Relaxed structures: amorphous Fe59B24Ta11Zr6

A learned potential made each cell by melting and quenching, and DFT then relaxed it at 0 K.

A cell of the glass, with its volume free (B23Fe58Ta11Zr6), relaxed in r2SCAN:
98
Lattice="10.4361 0 0 0 10.4361 0 0 0 10.4361" pbc="T T T"
Fe 9.496 0.897 0.07
B 0.733 5.287 0.335
Fe 7.272 8.206 0.372
Fe 4.954 8.684 0.398
Fe 7.317 1.763 0.489
B 0.324 2.318 0.607
Fe 0.617 9.4 0.609
Fe 2.126 1.295 0.744
B 7.07 3.936 0.745
Fe 9.347 3.932 0.685
Fe 2.768 5.376 0.755
Fe 1.425 7.239 0.803
Fe 4.709 0.899 0.907
Ta 9.449 6.887 0.936
B 6.471 10.17 1.009
Fe 3.646 3.119 1.178
B 4.078 6.949 1.285
Fe 5.256 4.878 1.385
B 5.863 6.977 1.363
B 5.67 2.752 1.564
Fe 7.422 5.708 2.021
Ta 2.903 9.131 2.017
Fe 8.563 9.995 2.039
Fe 9.296 1.997 2.192
Zr 1.297 3.713 2.39
Fe 0.745 0.567 2.454
B 3.512 4.82 2.62
Fe 6.595 1.145 2.68
Fe 7.295 3.386 2.694
Fe 5.539 9.447 2.747
Fe 2.501 6.702 2.833
Fe 7.416 7.94 2.845
Fe 0.071 8.388 2.774
Fe 9.286 4.6 3.085
B 9.015 6.69 3.204
Ta 3.63 1.219 3.253
Fe 5.064 3.759 3.584
Ta 4.894 6.523 3.671
Fe 0.466 6.178 3.853
B 7.654 10.033 3.908
B 1.968 10.241 4.023
Fe 1.333 1.887 4.423
Fe 10.194 10.384 4.594
Zr 8.545 2.231 4.691
Fe 2.68 4.718 4.743
Fe 8.922 8.2 4.726
B 2.461 6.798 4.817
Zr 7.61 5.568 4.94
Fe 1.223 8.49 4.879
Fe 6.412 8.618 4.9
Ta 3.826 8.781 4.895
Ta 5.854 0.824 5.024
Fe 0.211 4.01 5.07
Fe 3.877 2.705 5.302
B 4.941 4.945 5.581
Fe 8.117 10.289 5.966
B 1.853 2.926 6.123
Fe 6.268 3.251 6.09
Zr 2.71 0.524 6.403
Zr 0.433 6.368 6.445
Fe 5.7 7.01 6.433
Fe 3.443 6.365 6.516
Fe 10.384 1.764 6.557
B 7.496 8.426 6.63
Fe 9.867 8.994 6.735
Fe 8.895 3.956 6.916
Fe 5.859 9.709 7.046
Fe 1.697 8.51 7.262
Fe 5.089 1.723 7.389
Ta 3.507 3.999 7.494
Fe 0.823 4.119 7.46
Fe 8.512 6.925 7.478
Fe 6.199 5.009 7.593
Ta 7.705 1.519 7.772
B 1.657 2.296 7.879
Ta 3.981 8.352 8.135
B 4.232 0.194 8.284
B 8.056 5.237 8.266
Fe 8.197 9.472 8.451
Fe 6.536 7.764 8.572
Zr 0.62 0.095 8.7
Fe 10.031 2.613 8.899
Fe 1.995 6.118 8.923
Fe 10.259 7.804 9
Fe 9.935 5.35 9.065
Fe 3.276 1.836 9.153
Fe 7.946 3.553 9.246
Fe 5.916 0.021 9.386
B 1.815 8.321 9.409
Ta 5.549 3.1 9.533
Ta 4.733 6.01 9.477
Fe 1.507 3.599 9.836
B 3.478 4.062 9.814
Fe 3.074 9.964 9.88
Fe 7.267 5.779 10.067
B 3.225 7.617 10.259
B 9.173 9.169 10.319
B 7.795 10.226 10.345

A cell of the glass, with its volume free (B25Fe60Ta11Zr6), relaxed in r2SCAN:
102
Lattice="10.5435 0 0 0 10.5435 0 0 0 10.5435" pbc="T T T"
Fe 9.552 0.31 0.062
Fe 2.986 8.051 0.296
Ta 5.199 1.874 0.367
Fe 0.721 4.376 0.439
Fe 5.037 9.644 0.387
Fe 5.697 7.136 0.522
Fe 7.862 1.857 0.795
Fe 10.285 7.016 0.775
B 9.151 4.964 0.87
Fe 0.622 1.421 1.297
Fe 3.093 3.062 1.338
Zr 7.697 9.254 1.28
Fe 7.865 6.437 1.636
Fe 9.646 3.022 1.8
Fe 5.287 4.62 1.897
B 6.518 2.878 2.028
B 3.722 8.891 2.003
Fe 10.337 9.48 2.011
B 9.175 0.707 2.129
Fe 2.082 5.502 2.105
Fe 4.13 0.37 2.225
Fe 1.74 7.855 2.295
B 2.308 1.501 2.415
Fe 4.044 6.841 2.356
B 4.815 2.618 2.586
Fe 1.989 10.087 2.558
Fe 6.3 0.797 2.711
B 6.039 6.408 2.685
Fe 7.808 4.394 2.795
Fe 10.115 5.294 2.773
Fe 1.334 3.293 2.934
Fe 5.697 8.629 2.859
Fe 9.706 7.605 3.257
Fe 8.158 1.975 3.431
B 0.903 6.597 3.665
Ta 0.322 1.094 3.889
Fe 7.503 7.104 3.937
B 6.255 5.152 4.025
Ta 3.767 4.458 4.074
B 1.446 4.96 4.137
Fe 3.636 8.915 4.105
Fe 6.137 3.035 4.171
Ta 8.605 9.804 4.162
B 5.213 10.219 4.167
Fe 9.749 3.483 4.412
Zr 3.655 1.536 4.564
Fe 2.684 6.725 4.599
Fe 5.218 6.79 4.766
Ta 1.048 8.716 4.906
Fe 6.621 0.779 5.168
B 8.94 1.292 5.267
Fe 6.478 8.893 5.302
Fe 1.322 3.263 5.524
Fe 8.025 5.19 5.458
Fe 0.16 5.89 5.487
Fe 9.025 7.529 5.69
B 2.175 5.103 5.844
Fe 5.673 4.469 5.949
Fe 7.881 2.907 6.008
Fe 1.592 0.692 6.139
B 3.272 8.195 6.198
Fe 4.314 10.037 6.248
B 9.829 4.19 6.345
Fe 10.019 10.045 6.289
B 5.042 7.989 6.509
Fe 3.502 3.413 6.661
B 8.179 8.999 6.781
Fe 10.142 2.145 6.865
Fe 8.055 0.526 7.014
Ta 3.959 5.966 6.971
Fe 1.756 6.981 7.006
B 3.465 1.175 7.113
B 9.445 5.742 7.168
Zr 5.818 1.975 7.452
B 6.85 4.218 7.56
Zr 7.006 6.797 7.623
Fe 6.222 9.611 7.618
Ta 2.045 9.49 7.943
Fe 8.75 4.008 8.035
Ta 1.086 4.543 7.952
Ta 10.123 7.815 8.013
Fe 1.85 1.884 8.13
B 5.216 4.31 8.098
Fe 10.478 0.232 8.49
Ta 4.306 8.166 8.691
Fe 4.252 0.224 8.827
Fe 8.363 9.451 8.858
Fe 8.416 1.902 8.973
Fe 3.843 2.791 9.005
Fe 9.607 5.608 9.415
Fe 1.536 6.763 9.421
Fe 0.084 2.466 9.589
B 6.496 8.605 9.585
Fe 6.756 0.329 9.701
B 2.037 3.153 9.91
Zr 6.87 4.436 10.132
Zr 3.659 5.241 10.118
Fe 8.108 7.283 10.065
B 9.123 3.636 10.263
B 9.581 8.715 10.34
Fe 0.976 9.172 10.41
Ta 2.456 0.694 10.471

A cell of the glass, with its volume free (B23Fe58Ta11Zr6), relaxed in r2SCAN:
98
Lattice="10.4184 0 0 0 10.4184 0 0 0 10.4184" pbc="T T T"
Ta 8.312 8.25 0.041
B 4.77 0.704 0.169
Zr 1.079 1.796 0.155
Fe 0.185 4.656 0.16
Fe 4.328 8.975 0.206
Fe 2.457 4.145 1.08
Fe 4.76 5.131 1.246
B 8.935 4.61 1.384
Fe 7.062 5.878 1.437
Fe 9.666 6.666 1.399
B 4.665 7.189 1.353
Fe 6.315 8.513 1.376
Zr 1.294 9.242 1.382
Fe 4.683 2.765 1.467
Fe 8.096 0.521 1.618
Fe 6.993 3.351 1.732
Fe 3.352 0.427 1.767
B 10.155 0.656 1.947
B 2.766 2.351 1.968
Fe 5.695 0.647 2.112
Fe 9.626 2.788 2.283
Fe 9.368 8.956 2.496
Fe 0.637 5.239 2.621
Fe 3.199 6.237 2.703
B 7.897 7.305 2.672
Fe 3.867 8.594 2.758
Fe 1.276 1.571 3.087
Fe 5.429 4.473 3.349
Fe 5.723 6.903 3.313
Fe 7.628 1.827 3.446
B 5.679 2.449 3.4
Fe 2.844 3.863 3.48
B 9.496 7.071 3.533
Fe 1.162 7.517 3.451
Ta 8.359 4.994 3.623
Ta 7.022 9.377 3.59
Fe 3.767 1.671 3.695
Fe 9.506 0.457 3.945
B 4.512 10.165 3.945
Fe 0.515 3.565 4.311
B 9.093 2.674 4.48
B 4.002 5.455 4.569
Ta 2.083 9.973 4.568
Fe 5.983 0.951 4.834
Fe 7.759 7.292 4.924
Fe 6.95 3.389 5.045
Fe 1.963 5.636 4.968
Fe 3.39 7.421 4.95
Fe 9.848 8.646 4.976
B 2.248 1.978 5.164
Fe 5.891 5.67 5.369
Fe 10.103 6.058 5.399
Fe 0.281 1.589 5.637
B 1.333 7.862 5.558
Zr 4.352 3.223 5.733
Ta 5.272 8.741 5.832
Fe 4.008 0.564 6.017
B 7.9 5.476 5.965
B 9.444 0.029 6.135
Fe 9.211 3.866 6.129
Fe 7.665 9.526 6.087
Fe 8.191 1.611 6.153
Ta 1.398 3.865 6.693
Fe 2.826 8.952 6.779
Fe 0.521 9.525 6.988
Ta 3.926 5.73 7.247
Fe 6.374 6.851 7.201
Fe 6.194 0.984 7.277
Ta 1.376 6.848 7.624
Zr 8.826 7.34 7.555
Ta 2.228 1.285 7.688
Zr 6.868 4.086 7.785
Fe 9.883 1.779 7.943
B 4.572 2.123 7.948
B 3.434 3.425 7.928
Fe 9.837 4.904 8.132
Fe 8.619 10.147 8.247
Fe 4.182 7.95 8.345
B 7.733 1.64 8.387
Fe 6.476 8.881 8.427
Fe 4.45 0.002 8.47
B 0.407 0.064 8.792
B 0.249 3.322 8.924
Fe 2.187 9.287 9.018
Fe 2.028 4.234 9.13
Fe 0.106 8.482 9.364
Fe 4.464 4.32 9.532
B 10.164 6.498 9.606
Fe 5.988 2.235 9.728
Ta 5.767 6.603 9.7
Fe 3.546 2.221 9.839
Fe 8.284 5.5 9.864
Fe 6.823 0.131 10.025
B 3.089 0.258 10.137
Ta 8.576 2.884 10.106
B 6.448 4.313 10.301
Fe 9.568 0.079 10.399
Zr 2.47 6.643 10.409

A cell of the glass, with its volume free (B25Fe60Ta11Zr6), relaxed in r2SCAN:
102
Lattice="10.5408 0 0 0 10.5408 0 0 0 10.5408" pbc="T T T"
Fe 3.871 5.43 0.04
Fe 7.882 8.692 0.195
Fe 0.664 8.472 0.299
Fe 3.587 2.558 0.412
Fe 5.851 3.94 0.38
Ta 6.45 6.436 0.445
B 4.382 7.379 0.438
B 3.607 8.918 0.371
B 4.481 10.444 0.607
Fe 6.488 0.184 0.968
Fe 9.372 2.659 0.983
B 5.577 2.056 1.083
B 7.933 4.425 1.098
Fe 2.546 10.349 1.394
Fe 2.577 7.443 1.507
Fe 0.324 0.266 1.65
Zr 1.986 4.435 1.825
Fe 8.567 0.465 1.864
B 0.484 2.472 2.059
Fe 9.431 8.556 2.137
B 2.151 1.879 2.156
B 6.521 4.888 2.228
Fe 0.341 6.59 2.151
Ta 5.174 8.721 2.21
Fe 4.603 3.636 2.341
Fe 8.314 6.215 2.285
B 7.476 9.362 2.263
Fe 4.366 6.012 2.38
Ta 7.162 2.693 2.668
Fe 9.719 4.294 2.685
Ta 4.425 1.042 2.751
B 6.281 6.511 2.838
B 3.419 7.784 3.333
Ta 1.094 9.024 3.38
B 3.117 2.807 3.459
Fe 6.786 0.233 3.675
Fe 7.358 7.917 3.675
Zr 9.734 1.547 3.965
Fe 1.154 3.136 3.963
B 0.745 5.075 3.956
Fe 2.168 0.855 4.148
Fe 1.918 6.794 4.106
Fe 7.329 5.184 4.269
Fe 3.002 4.764 4.421
Ta 9.636 6.597 4.478
Fe 5.276 3.547 4.65
Fe 3.563 9.401 4.563
Zr 8.898 9.524 4.879
Zr 5.023 6.814 5.002
Fe 9.29 3.984 5.056
Fe 4.923 0.774 5.27
Fe 6.128 9.266 5.539
Fe 7.249 1.845 5.6
Fe 3.082 2.649 5.563
Fe 0.742 10.391 5.837
Fe 0.756 2.305 6.14
B 2.186 9.083 6.142
Fe 0.943 4.846 6.163
Fe 7.657 7.294 6.17
Fe 0.214 7.984 6.25
Fe 3.015 0.52 6.74
Fe 3.838 4.646 6.685
Ta 2.542 6.849 6.655
Zr 6.736 4.586 6.844
Fe 9.367 1.069 6.868
Fe 4.982 2.432 7.121
Fe 4.001 8.822 7.211
Fe 9.193 3.448 7.331
B 5.937 8.039 7.311
Fe 9.309 5.816 7.357
B 10.066 9.758 7.399
Fe 5.469 0.128 7.588
Ta 7.715 9.563 7.665
Fe 2.132 3.212 7.869
Fe 7.449 1.878 8.105
Fe 1.21 0.744 8.157
Fe 4.786 6.48 8.227
Fe 1.347 9.021 8.208
B 0.09 2.35 8.259
Fe 0.791 6.66 8.389
B 3.363 1.779 8.641
Fe 7.297 6.878 8.573
Fe 9.485 8.055 8.567
B 2.673 5.412 8.666
B 6.223 3.298 8.931
Fe 4.26 3.841 8.879
Fe 0.222 4.373 9.084
B 6.009 5.061 9.17
B 6.951 0.234 9.446
B 9.34 2.717 9.382
Fe 8.047 4.356 9.414
Fe 2.945 7.591 9.368
Fe 3.235 10.412 9.392
Fe 5.219 1.43 9.613
Ta 5.499 8.895 9.562
Zr 9.457 0.208 9.745
B 2.315 4.107 9.871
B 1.282 10.324 10.12
Ta 1.192 2.093 10.389
Fe 7.408 2.175 10.479
Fe 1.425 5.993 10.47
Ta 9.392 6.291 10.469
